Relaxed structures from a DFT study of an adlayer of iPr-amd on Si-terminated CoSi2(111)

They can include metastable forms and reference structures, such as a clean host or a free molecule. Learned potentials proposed many of the starting structures, and made any amorphous part.

A slab (C16Co48H34N4Si96), relaxed in rev-vdW-DF2 with the first 72 atoms held:
198
Lattice="13.1029 0 0 -6.5515 11.3475 0 0 0 32.5" pbc="T T F"
Si 4.368 0 6
Si 10.919 0 6
Si 1.092 1.891 6
Si 7.643 1.891 6
Si -2.184 3.783 6
Si 4.368 3.783 6
Si 1.092 5.674 6
Si 7.643 5.674 6
Si -2.184 7.565 6
Si 4.368 7.565 6
Si -5.46 9.456 6
Si 1.092 9.456 6
Co 2.184 0 6.772
Co 8.735 0 6.772
Co -1.092 1.891 6.772
Co 5.46 1.891 6.772
Co 2.184 3.783 6.772
Co 8.735 3.783 6.772
Co -1.092 5.674 6.772
Co 5.459 5.674 6.772
Co -4.368 7.565 6.772
Co 2.184 7.565 6.772
Co -1.092 9.456 6.772
Co 5.459 9.456 6.772
Si 0 0 7.544
Si 6.551 0 7.544
Si 3.276 1.891 7.544
Si 9.827 1.891 7.544
Si 0 3.783 7.544
Si 6.551 3.783 7.544
Si -3.276 5.674 7.544
Si 3.276 5.674 7.544
Si 0 7.565 7.544
Si 6.551 7.565 7.544
Si -3.276 9.456 7.544
Si 3.276 9.456 7.544
Si 2.184 0 9.088
Si 8.735 0 9.088
Si -1.092 1.891 9.088
Si 5.46 1.891 9.088
Si 2.184 3.783 9.088
Si 8.735 3.783 9.088
Si -1.092 5.674 9.088
Si 5.459 5.674 9.088
Si -4.368 7.565 9.088
Si 2.184 7.565 9.088
Si -1.092 9.456 9.088
Si 5.459 9.456 9.088
Co 0 0 9.861
Co 6.551 0 9.861
Co 3.276 1.891 9.861
Co 9.827 1.891 9.861
Co 0 3.783 9.861
Co 6.551 3.783 9.861
Co -3.276 5.674 9.861
Co 3.276 5.674 9.861
Co 0 7.565 9.861
Co 6.551 7.565 9.861
Co -3.276 9.456 9.861
Co 3.276 9.456 9.861
Si 4.368 0 10.633
Si 10.919 0 10.633
Si 1.092 1.891 10.633
Si 7.643 1.891 10.633
Si -2.184 3.783 10.633
Si 4.368 3.783 10.633
Si 1.092 5.674 10.633
Si 7.643 5.674 10.633
Si -2.184 7.565 10.633
Si 4.368 7.565 10.633
Si -5.46 9.456 10.633
Si 1.092 9.456 10.633
Si -0.001 0.008 12.181
Si 3.256 1.891 12.184
Si 9.829 1.891 12.183
Si 0.009 3.797 12.185
Si 6.545 3.776 12.18
Si 3.275 5.682 12.181
Si 9.832 5.657 12.183
Si 0.002 7.565 12.183
Si 6.531 7.565 12.184
Si -3.283 9.449 12.18
Si 3.284 9.471 12.185
Si 0.005 11.331 12.183
Co 7.64 1.88 12.922
Co 4.354 3.783 12.93
Co 7.644 5.67 12.921
Co -2.187 7.554 12.922
Co 7.63 9.457 12.93
Co -2.183 11.344 12.921
Co 10.931 0.019 12.956
Co 1.073 1.908 12.973
Co -2.172 3.766 12.953
Co 1.103 5.693 12.956
Co 4.348 7.582 12.973
Co 1.104 9.44 12.953
Si 2.178 0.001 13.673
Si 5.452 1.887 13.695
Si 2.187 3.798 13.735
Si 8.732 3.772 13.697
Si -1.087 5.667 13.709
Si 5.454 5.675 13.673
Si 8.727 7.561 13.695
Si -1.095 9.446 13.697
Si 5.463 9.472 13.735
Si 2.189 11.341 13.709
Si -1.087 1.897 13.795
Si 2.189 7.571 13.795
Si 7.628 1.861 15.217
Si 4.372 3.769 15.242
Si 7.652 5.657 15.226
Si -2.199 7.535 15.217
Si 7.648 9.442 15.242
Si -2.175 11.331 15.226
Si 10.952 0.036 15.258
Si 1.076 1.9 15.29
Si 10.919 3.764 15.258
Si 1.125 5.71 15.258
Si 4.351 7.574 15.29
Si 1.092 9.438 15.258
Co 5.473 5.66 15.944
Co -4.354 11.333 15.943
Co 5.464 1.871 16.006
Co 8.73 3.763 15.998
Co -1.087 5.621 16.015
Co 8.74 7.544 16.006
Co -1.098 9.437 15.998
Co 2.189 11.295 16.016
Co 2.192 3.799 16.055
Co 5.468 9.473 16.054
Co 11.99 1.889 16.191
Co 2.163 7.563 16.191
Si 9.724 1.849 16.612
Si 3.288 1.891 16.639
Si 6.555 3.765 16.646
Si -0.103 7.522 16.612
Si 6.564 7.565 16.639
Si -3.272 9.439 16.646
Si 9.817 5.665 16.677
Si -0.01 11.339 16.677
Si 0.068 3.831 16.756
Si 3.306 5.664 16.755
Si 3.344 9.505 16.756
Si -6.521 11.337 16.755
N -0.588 2.638 18.072
N 2.688 8.312 18.072
H 10.665 3.551 18.249
H 0.838 9.225 18.249
N 0.488 0.59 18.513
N 3.763 6.264 18.513
C 0.349 1.859 18.809
H 4.375 4.333 18.784
C 3.625 7.533 18.809
H -5.454 10.006 18.785
H 3.205 0.154 18.915
H 6.481 5.829 18.916
C -1.692 3.183 18.974
C 1.584 8.857 18.974
H 10.58 1.178 19.167
H 0.753 6.851 19.167
H -0.749 5.127 19.291
H 2.527 10.8 19.291
C 4.423 5.251 19.398
C -5.405 10.924 19.398
H 2.234 2.321 19.686
H 5.511 7.996 19.684
C 10.779 2.062 19.792
H 1.044 3.626 19.767
C 5.894 5.462 19.77
C 0.952 7.736 19.792
H 4.319 9.301 19.767
C -3.933 11.134 19.769
C 1.173 2.547 19.855
C -1.334 4.384 19.853
C 4.449 8.221 19.854
C 1.942 10.058 19.853
H 6.31 4.483 20.056
H -2.277 4.876 20.142
H -3.517 10.156 20.055
H 0.999 10.55 20.142
H 9.818 2.407 20.204
H -0.009 8.08 20.204
H 2.504 4.947 20.39
H 5.78 10.621 20.392
H 2.748 0.466 20.623
H 11.422 1.76 20.635
C 3.566 5.033 20.648
H 6.022 6.141 20.624
H 1.595 7.434 20.635
C 6.842 10.708 20.649
H -0.807 4.109 20.778
H 2.469 9.783 20.778
H 0.912 2.237 20.88
H 4.189 7.91 20.88
H 3.884 4.106 21.148
H 7.16 9.78 21.149
H 0.407 0.183 21.37
H 3.682 5.856 21.37

A slab (C16Co48H34N4Si96), relaxed in rev-vdW-DF2 with the first 72 atoms held:
198
Lattice="13.1029 0 0 -6.5515 11.3475 0 0 0 32.5" pbc="T T F"
Si 4.368 0 6
Si 10.919 0 6
Si 1.092 1.891 6
Si 7.643 1.891 6
Si -2.184 3.783 6
Si 4.368 3.783 6
Si 1.092 5.674 6
Si 7.643 5.674 6
Si -2.184 7.565 6
Si 4.368 7.565 6
Si -5.46 9.456 6
Si 1.092 9.456 6
Co 2.184 0 6.772
Co 8.735 0 6.772
Co -1.092 1.891 6.772
Co 5.46 1.891 6.772
Co 2.184 3.783 6.772
Co 8.735 3.783 6.772
Co -1.092 5.674 6.772
Co 5.459 5.674 6.772
Co -4.368 7.565 6.772
Co 2.184 7.565 6.772
Co -1.092 9.456 6.772
Co 5.459 9.456 6.772
Si 0 0 7.544
Si 6.551 0 7.544
Si 3.276 1.891 7.544
Si 9.827 1.891 7.544
Si 0 3.783 7.544
Si 6.551 3.783 7.544
Si -3.276 5.674 7.544
Si 3.276 5.674 7.544
Si 0 7.565 7.544
Si 6.551 7.565 7.544
Si -3.276 9.456 7.544
Si 3.276 9.456 7.544
Si 2.184 0 9.088
Si 8.735 0 9.088
Si -1.092 1.891 9.088
Si 5.46 1.891 9.088
Si 2.184 3.783 9.088
Si 8.735 3.783 9.088
Si -1.092 5.674 9.088
Si 5.459 5.674 9.088
Si -4.368 7.565 9.088
Si 2.184 7.565 9.088
Si -1.092 9.456 9.088
Si 5.459 9.456 9.088
Co 0 0 9.861
Co 6.551 0 9.861
Co 3.276 1.891 9.861
Co 9.827 1.891 9.861
Co 0 3.783 9.861
Co 6.551 3.783 9.861
Co -3.276 5.674 9.861
Co 3.276 5.674 9.861
Co 0 7.565 9.861
Co 6.551 7.565 9.861
Co -3.276 9.456 9.861
Co 3.276 9.456 9.861
Si 4.368 0 10.633
Si 10.919 0 10.633
Si 1.092 1.891 10.633
Si 7.643 1.891 10.633
Si -2.184 3.783 10.633
Si 4.368 3.783 10.633
Si 1.092 5.674 10.633
Si 7.643 5.674 10.633
Si -2.184 7.565 10.633
Si 4.368 7.565 10.633
Si -5.46 9.456 10.633
Si 1.092 9.456 10.633
Si 13.098 0.005 12.17
Si 3.242 1.886 12.185
Si 9.829 1.897 12.176
Si 0.013 3.809 12.185
Si 6.546 3.779 12.176
Si 9.838 5.648 12.185
Si 3.271 5.678 12.17
Si 0.002 7.571 12.176
Si 6.518 7.559 12.185
Si -3.282 9.452 12.176
Si 3.289 9.483 12.185
Si 0.011 11.322 12.185
Co 7.64 1.885 12.916
Co 4.356 3.779 12.924
Co 7.643 5.671 12.919
Co -2.187 7.559 12.916
Co 7.632 9.453 12.924
Co -2.184 11.345 12.919
Co 10.934 0.043 12.973
Co 1.048 1.898 12.975
Co -2.159 3.753 12.972
Co 1.107 5.716 12.973
Co 4.324 7.571 12.975
Co 1.116 9.427 12.972
Si 8.737 0.003 13.697
Si 5.451 1.883 13.688
Si 2.182 3.791 13.674
Si 8.732 3.776 13.694
Si -1.09 5.677 13.697
Si 5.45 5.668 13.674
Si 8.727 7.557 13.688
Si -1.095 9.449 13.694
Si 5.457 9.465 13.673
Si -4.377 11.342 13.675
Si -1.088 1.898 13.839
Si 2.188 7.571 13.839
Si 7.609 1.884 15.206
Si 4.375 3.754 15.238
Si 7.644 5.658 15.224
Si -2.219 7.558 15.206
Si 7.651 9.428 15.238
Si -2.183 11.332 15.224
Si 10.964 0.05 15.289
Si 1.055 1.859 15.303
Si 10.922 3.757 15.283
Si 1.137 5.723 15.289
Si 4.33 7.532 15.303
Si 1.095 9.431 15.283
Co 2.186 3.763 15.944
Co 5.461 9.437 15.943
Co 5.455 1.868 15.997
Co 8.734 3.771 15.995
Co 5.458 5.647 15.952
Co -1.096 5.663 15.991
Co 8.731 7.542 15.997
Co -1.093 9.445 15.995
Co -4.37 11.321 15.953
Co 2.18 11.336 15.991
Co 12.007 1.894 16.405
Co 2.18 7.568 16.405
Si 3.273 1.861 16.635
Si 9.706 1.873 16.628
Si 0.07 3.857 16.595
Si -0.122 7.546 16.627
Si 6.549 7.535 16.634
Si 3.345 9.531 16.595
Si 6.541 0.004 16.678
Si 6.558 3.764 16.655
Si 9.817 5.678 16.678
Si -3.27 9.438 16.657
Si 3.307 5.604 16.753
Si 6.583 11.278 16.754
H 10.915 3.696 18.238
H 1.081 9.366 18.238
H 4.315 3.877 18.366
H 7.584 9.547 18.367
N 11.951 1.941 18.453
N 2.125 7.615 18.452
N 3.259 5.608 18.565
N 6.53 11.279 18.566
C 11.272 3.107 19.097
C 1.441 8.779 19.097
C 12.451 0.953 19.188
H -0.004 4.295 19.229
C 3.964 4.478 19.226
C 2.629 6.629 19.187
H 3.261 9.977 19.227
C 7.23 10.146 19.226
H 5.826 5.588 19.336
H -4.009 11.252 19.349
H 9.43 1.97 19.416
H 2.171 3.271 19.432
H -0.395 7.632 19.416
H 5.434 8.941 19.418
C -0.885 4.057 19.846
C 2.382 9.734 19.845
C 10.004 2.776 19.9
H 9.358 3.668 19.913
C 0.175 8.441 19.9
H -0.475 9.33 19.914
C 3.061 3.533 20.024
C 5.241 4.898 19.963
H -1.418 5.004 20.03
C 6.32 9.2 20.017
C -4.599 10.562 19.971
H 1.844 10.678 20.028
H 5.857 4.004 20.145
H 3.615 2.602 20.221
H 6.873 8.268 20.217
H -3.985 9.665 20.153
C 12.275 0.884 20.684
C 2.457 6.562 20.684
H -0.531 3.674 20.814
H 2.739 9.353 20.813
H 11.349 0.332 20.912
H 10.202 2.486 20.941
H 5.057 5.375 20.936
H 1.537 6.003 20.916
H 0.375 8.152 20.941
H -4.787 11.036 20.945
H 2.74 3.942 20.991
H 5.993 9.609 20.983
H -0.905 1.871 21.137
H 2.374 7.55 21.135
H 0.001 0.356 21.157
H 3.293 6.042 21.155

A slab (C24Co48H51N6Si96), relaxed in rev-vdW-DF2 with the first 72 atoms held:
225
Lattice="13.1029 0 0 -6.5515 11.3475 0 0 0 32.5" pbc="T T F"
Si 4.368 0 6
Si 10.919 0 6
Si 1.092 1.891 6
Si 7.643 1.891 6
Si -2.184 3.783 6
Si 4.368 3.783 6
Si 1.092 5.674 6
Si 7.643 5.674 6
Si -2.184 7.565 6
Si 4.368 7.565 6
Si -5.46 9.456 6
Si 1.092 9.456 6
Co 2.184 0 6.772
Co 8.735 0 6.772
Co -1.092 1.891 6.772
Co 5.46 1.891 6.772
Co 2.184 3.783 6.772
Co 8.735 3.783 6.772
Co -1.092 5.674 6.772
Co 5.459 5.674 6.772
Co -4.368 7.565 6.772
Co 2.184 7.565 6.772
Co -1.092 9.456 6.772
Co 5.459 9.456 6.772
Si 0 0 7.544
Si 6.551 0 7.544
Si 3.276 1.891 7.544
Si 9.827 1.891 7.544
Si 0 3.783 7.544
Si 6.551 3.783 7.544
Si -3.276 5.674 7.544
Si 3.276 5.674 7.544
Si 0 7.565 7.544
Si 6.551 7.565 7.544
Si -3.276 9.456 7.544
Si 3.276 9.456 7.544
Si 2.184 0 9.088
Si 8.735 0 9.088
Si -1.092 1.891 9.088
Si 5.46 1.891 9.088
Si 2.184 3.783 9.088
Si 8.735 3.783 9.088
Si -1.092 5.674 9.088
Si 5.459 5.674 9.088
Si -4.368 7.565 9.088
Si 2.184 7.565 9.088
Si -1.092 9.456 9.088
Si 5.459 9.456 9.088
Co 0 0 9.861
Co 6.551 0 9.861
Co 3.276 1.891 9.861
Co 9.827 1.891 9.861
Co 0 3.783 9.861
Co 6.551 3.783 9.861
Co -3.276 5.674 9.861
Co 3.276 5.674 9.861
Co 0 7.565 9.861
Co 6.551 7.565 9.861
Co -3.276 9.456 9.861
Co 3.276 9.456 9.861
Si 4.368 0 10.633
Si 10.919 0 10.633
Si 1.092 1.891 10.633
Si 7.643 1.891 10.633
Si -2.184 3.783 10.633
Si 4.368 3.783 10.633
Si 1.092 5.674 10.633
Si 7.643 5.674 10.633
Si -2.184 7.565 10.633
Si 4.368 7.565 10.633
Si -5.46 9.456 10.633
Si 1.092 9.456 10.633
Si 6.563 0.007 12.187
Si 3.288 1.869 12.184
Si 9.817 1.897 12.176
Si -0.02 3.78 12.182
Si 6.554 3.794 12.186
Si -3.277 5.694 12.185
Si 3.269 5.663 12.172
Si 6.554 7.547 12.189
Si 0.003 7.571 12.184
Si 3.254 9.447 12.186
Si -3.268 9.456 12.18
Si 6.551 11.34 12.181
Co 10.901 -0.001 12.913
Co 1.097 1.891 12.919
Co 4.367 3.774 12.923
Co 1.085 5.668 12.921
Co 4.359 7.553 12.925
Co -5.449 9.443 12.923
Co 7.648 1.915 12.952
Co 10.887 3.794 12.962
Co 7.655 5.67 12.971
Co -2.171 7.586 12.954
Co 1.078 9.456 12.972
Co -2.161 11.324 12.974
Si 12.004 1.891 13.647
Si 8.728 0.013 13.72
Si 5.461 1.892 13.699
Si 2.186 3.785 13.689
Si -1.094 5.68 13.691
Si 5.45 5.666 13.709
Si 2.182 7.55 13.713
Si -4.354 7.57 13.742
Si 5.457 9.449 13.66
Si -4.362 11.339 13.685
Si 8.724 3.794 13.793
Si -1.081 9.454 13.805
Si 1.109 1.898 15.22
Si 4.345 3.776 15.233
Si 1.095 5.656 15.225
Si 4.358 7.553 15.241
Si -5.444 9.445 15.233
Si 4.351 11.344 15.216
Si 7.667 1.933 15.255
Si 10.858 3.765 15.273
Si 7.649 5.684 15.281
Si -2.169 7.616 15.261
Si 1.099 9.452 15.279
Si -2.178 11.285 15.297
Co 12.013 1.883 15.912
Co 5.462 9.455 15.937
Co 8.729 0.015 16.036
Co 5.456 1.843 15.99
Co 2.2 3.814 16.008
Co -1.145 5.648 15.98
Co 5.418 5.677 16.013
Co 2.207 7.52 16.023
Co -4.374 11.34 15.972
Co -4.346 7.574 16.07
Co 8.698 3.781 16.196
Co -1.073 9.413 16.213
Si 13.088 0.003 16.558
Si 3.265 1.89 16.635
Si -0.001 3.781 16.571
Si 6.428 3.758 16.601
Si 0.031 7.433 16.61
Si 6.544 7.571 16.613
Si 3.296 9.465 16.62
Si 6.588 0.058 16.729
Si 9.844 1.869 16.756
Si -3.244 5.742 16.771
Si -3.294 9.466 16.851
Si 3.292 5.641 17.055
N 9.262 4.5 18.065
N -0.626 10.244 18.066
H 1.09 9.086 18.18
H 7.43 5.438 18.319
H 4.238 7.796 18.275
H -5.698 10.004 18.433
N 10.346 2.464 18.511
H 1.778 4.135 18.641
N -2.896 10.097 18.684
H 10.921 0.528 18.835
H -0.024 1.959 18.776
C 10.242 3.746 18.773
N 3.261 5.53 18.894
C 0.439 9.569 18.928
C -1.723 10.657 18.865
H 7.315 2.949 19.01
C 8.155 4.965 19.004
H 8.153 0.043 19.131
H 3.916 2.944 19.163
H -0.808 7.803 19.232
H 7.992 8.529 19.224
C 4.573 7.578 19.293
H 5.671 7.648 19.317
H 5.779 1.121 19.438
C 11.031 1.472 19.401
H -0.904 4.225 19.434
C -5.258 9.607 19.356
C 2.411 4.464 19.485
H -3.93 6.816 19.53
H -2.063 5.542 19.632
C -0.576 1.662 19.678
C 7.483 3.786 19.706
C -1.939 4.459 19.716
C -3.957 10.296 19.729
C 1.344 10.504 19.727
H 2.406 0.035 19.807
C 4.083 6.237 19.768
C -0.157 8.479 19.81
C 5.085 0.39 19.874
C 3.189 3.232 19.939
H 4.181 8.377 19.944
H 2.287 9.97 19.929
H -0.176 0.691 20.01
C 8.569 6.034 20.014
H 2.482 2.393 20.074
H 6.504 4.106 20.099
H 4.162 0.908 20.153
H 0.801 5.759 20.154
H 0.665 7.884 20.233
H 7.116 9.758 20.168
H 7.653 6.504 20.406
H -0.388 2.388 20.48
H 8.092 3.423 20.55
H 9.186 1.261 20.563
C 1.476 4.999 20.572
H -0.737 8.895 20.648
C 10.267 1.339 20.723
H 0.925 10.808 20.696
H 5.544 0 20.793
H -2.081 4.16 20.768
H 3.727 3.418 20.877
H 9.118 5.627 20.875
H 0.864 4.173 20.966
N 4.337 5.774 20.952
H -3.292 8.66 20.991
C -3.499 9.737 21.083
H 10.607 0.431 21.244
H 10.461 2.193 21.389
H 2.039 5.429 21.409
H 5.755 7.303 21.445
H -2.61 10.228 21.492
H -4.313 9.863 21.811
C 5.038 6.6 21.923
H 3.439 8.094 22.067
H 6.567 5.094 22.304
C 4.028 7.436 22.724
C 5.832 5.69 22.862
H 3.326 6.768 23.248
H 5.149 4.993 23.372
H 4.537 8.06 23.475
H 6.368 6.279 23.623

A slab (C24Co48H51N6Si96), relaxed in rev-vdW-DF2 with the first 72 atoms held:
225
Lattice="13.1029 0 0 -6.5515 11.3475 0 0 0 32.5" pbc="T T F"
Si 4.368 0 6
Si 10.919 0 6
Si 1.092 1.891 6
Si 7.643 1.891 6
Si -2.184 3.783 6
Si 4.368 3.783 6
Si 1.092 5.674 6
Si 7.643 5.674 6
Si -2.184 7.565 6
Si 4.368 7.565 6
Si -5.46 9.456 6
Si 1.092 9.456 6
Co 2.184 0 6.772
Co 8.735 0 6.772
Co -1.092 1.891 6.772
Co 5.46 1.891 6.772
Co 2.184 3.783 6.772
Co 8.735 3.783 6.772
Co -1.092 5.674 6.772
Co 5.459 5.674 6.772
Co -4.368 7.565 6.772
Co 2.184 7.565 6.772
Co -1.092 9.456 6.772
Co 5.459 9.456 6.772
Si 0 0 7.544
Si 6.551 0 7.544
Si 3.276 1.891 7.544
Si 9.827 1.891 7.544
Si 0 3.783 7.544
Si 6.551 3.783 7.544
Si -3.276 5.674 7.544
Si 3.276 5.674 7.544
Si 0 7.565 7.544
Si 6.551 7.565 7.544
Si -3.276 9.456 7.544
Si 3.276 9.456 7.544
Si 2.184 0 9.088
Si 8.735 0 9.088
Si -1.092 1.891 9.088
Si 5.46 1.891 9.088
Si 2.184 3.783 9.088
Si 8.735 3.783 9.088
Si -1.092 5.674 9.088
Si 5.459 5.674 9.088
Si -4.368 7.565 9.088
Si 2.184 7.565 9.088
Si -1.092 9.456 9.088
Si 5.459 9.456 9.088
Co 0 0 9.861
Co 6.551 0 9.861
Co 3.276 1.891 9.861
Co 9.827 1.891 9.861
Co 0 3.783 9.861
Co 6.551 3.783 9.861
Co -3.276 5.674 9.861
Co 3.276 5.674 9.861
Co 0 7.565 9.861
Co 6.551 7.565 9.861
Co -3.276 9.456 9.861
Co 3.276 9.456 9.861
Si 4.368 0 10.633
Si 10.919 0 10.633
Si 1.092 1.891 10.633
Si 7.643 1.891 10.633
Si -2.184 3.783 10.633
Si 4.368 3.783 10.633
Si 1.092 5.674 10.633
Si 7.643 5.674 10.633
Si -2.184 7.565 10.633
Si 4.368 7.565 10.633
Si -5.46 9.456 10.633
Si 1.092 9.456 10.633
Si 6.563 0.007 12.187
Si 3.288 1.869 12.185
Si 9.817 1.898 12.176
Si -0.02 3.781 12.182
Si 6.554 3.794 12.186
Si -3.277 5.694 12.186
Si 3.269 5.663 12.172
Si 6.554 7.547 12.189
Si 0.003 7.571 12.184
Si 3.254 9.447 12.186
Si -3.268 9.456 12.18
Si 6.551 11.34 12.181
Co 10.9 0 12.913
Co 1.097 1.892 12.919
Co 4.367 3.775 12.924
Co 1.085 5.669 12.921
Co 4.359 7.553 12.925
Co -5.45 9.443 12.923
Co 7.648 1.915 12.952
Co 10.886 3.794 12.962
Co 7.655 5.671 12.971
Co -2.171 7.586 12.955
Co 1.078 9.457 12.972
Co -2.161 11.324 12.974
Si 12.004 1.891 13.648
Si 8.728 0.013 13.721
Si 5.461 1.892 13.699
Si 2.186 3.785 13.69
Si -1.094 5.68 13.692
Si 5.45 5.666 13.71
Si 2.182 7.55 13.713
Si -4.354 7.57 13.742
Si 5.457 9.449 13.66
Si -4.362 11.34 13.685
Si 8.724 3.794 13.794
Si -1.081 9.454 13.806
Si 1.11 1.898 15.221
Si 4.345 3.777 15.234
Si 1.095 5.656 15.225
Si 4.358 7.553 15.241
Si -5.444 9.446 15.233
Si 4.351 11.345 15.216
Si 7.667 1.933 15.256
Si 10.858 3.765 15.273
Si 7.649 5.684 15.282
Si -2.169 7.616 15.261
Si 1.099 9.452 15.279
Si -2.178 11.285 15.298
Co 12.013 1.883 15.913
Co 5.462 9.456 15.937
Co 8.729 0.016 16.037
Co 5.456 1.843 15.991
Co 2.201 3.814 16.009
Co -1.145 5.649 15.981
Co 5.418 5.677 16.014
Co 2.207 7.52 16.023
Co -4.374 11.341 15.973
Co -4.346 7.575 16.071
Co 8.698 3.781 16.197
Co -1.073 9.413 16.214
Si 13.088 0.003 16.558
Si 3.265 1.89 16.636
Si -0.001 3.781 16.573
Si 6.428 3.759 16.601
Si 0.031 7.433 16.61
Si 6.543 7.571 16.614
Si 3.296 9.466 16.62
Si 6.588 0.058 16.73
Si 9.845 1.869 16.758
Si -3.244 5.742 16.771
Si -3.294 9.467 16.852
Si 3.293 5.642 17.057
N 9.26 4.502 18.066
N -0.625 10.242 18.067
H 1.092 9.085 18.178
H 7.428 5.44 18.317
H 4.233 7.799 18.276
H -5.697 10.014 18.438
N 10.345 2.467 18.513
H 1.784 4.131 18.645
N -2.895 10.096 18.688
H 10.917 0.53 18.838
H -0.026 1.957 18.779
C 10.241 3.748 18.775
N 3.262 5.531 18.896
C 0.442 9.567 18.928
C -1.72 10.654 18.869
H 7.312 2.953 19.013
C 8.153 4.968 19.004
H 8.157 0.041 19.13
H 3.925 2.946 19.165
H -0.805 7.801 19.232
H 7.991 8.533 19.221
C 4.569 7.582 19.294
H 5.667 7.653 19.315
H 5.787 1.114 19.445
C 11.028 1.474 19.404
H -0.907 4.226 19.444
C -5.258 9.61 19.359
C 2.416 4.462 19.488
H -3.933 6.821 19.526
H -2.066 5.544 19.634
C -0.579 1.662 19.682
C 7.481 3.791 19.708
C -1.944 4.461 19.72
C -3.954 10.295 19.733
C 1.347 10.502 19.726
H 2.412 0.034 19.815
C 4.083 6.241 19.77
C -0.153 8.477 19.809
C 5.089 0.385 19.879
C 3.198 3.233 19.942
H 4.178 8.382 19.945
H 2.29 9.967 19.927
H -0.18 0.692 20.016
C 8.566 6.04 20.012
H 2.494 2.393 20.078
H 6.503 4.112 20.102
H 4.168 0.906 20.155
H 0.802 5.753 20.158
H 0.67 7.881 20.231
H 7.118 9.759 20.172
H 7.65 6.511 20.402
H -0.391 2.39 20.483
H 9.182 1.266 20.565
H 8.092 3.428 20.551
C 1.479 4.995 20.575
H -0.73 8.892 20.65
C 10.263 1.343 20.725
H 0.929 10.806 20.695
H -2.09 4.164 20.772
H -1.007 11.341 20.799
H 3.737 3.421 20.88
H 9.114 5.635 20.875
H 0.87 4.166 20.968
N 4.337 5.779 20.954
H -3.294 8.654 20.993
C -3.497 9.732 21.086
H 10.601 0.434 21.247
H 10.458 2.197 21.39
H 2.041 5.425 21.412
H 5.755 7.308 21.445
H -2.606 10.219 21.495
H -4.31 9.859 21.816
C 5.038 6.606 21.924
H 3.439 8.1 22.067
H 6.569 5.101 22.307
C 4.029 7.443 22.725
C 5.833 5.698 22.864
H 3.327 6.776 23.25
H 5.151 5 23.375
H 4.538 8.069 23.473
H 6.368 6.287 23.625
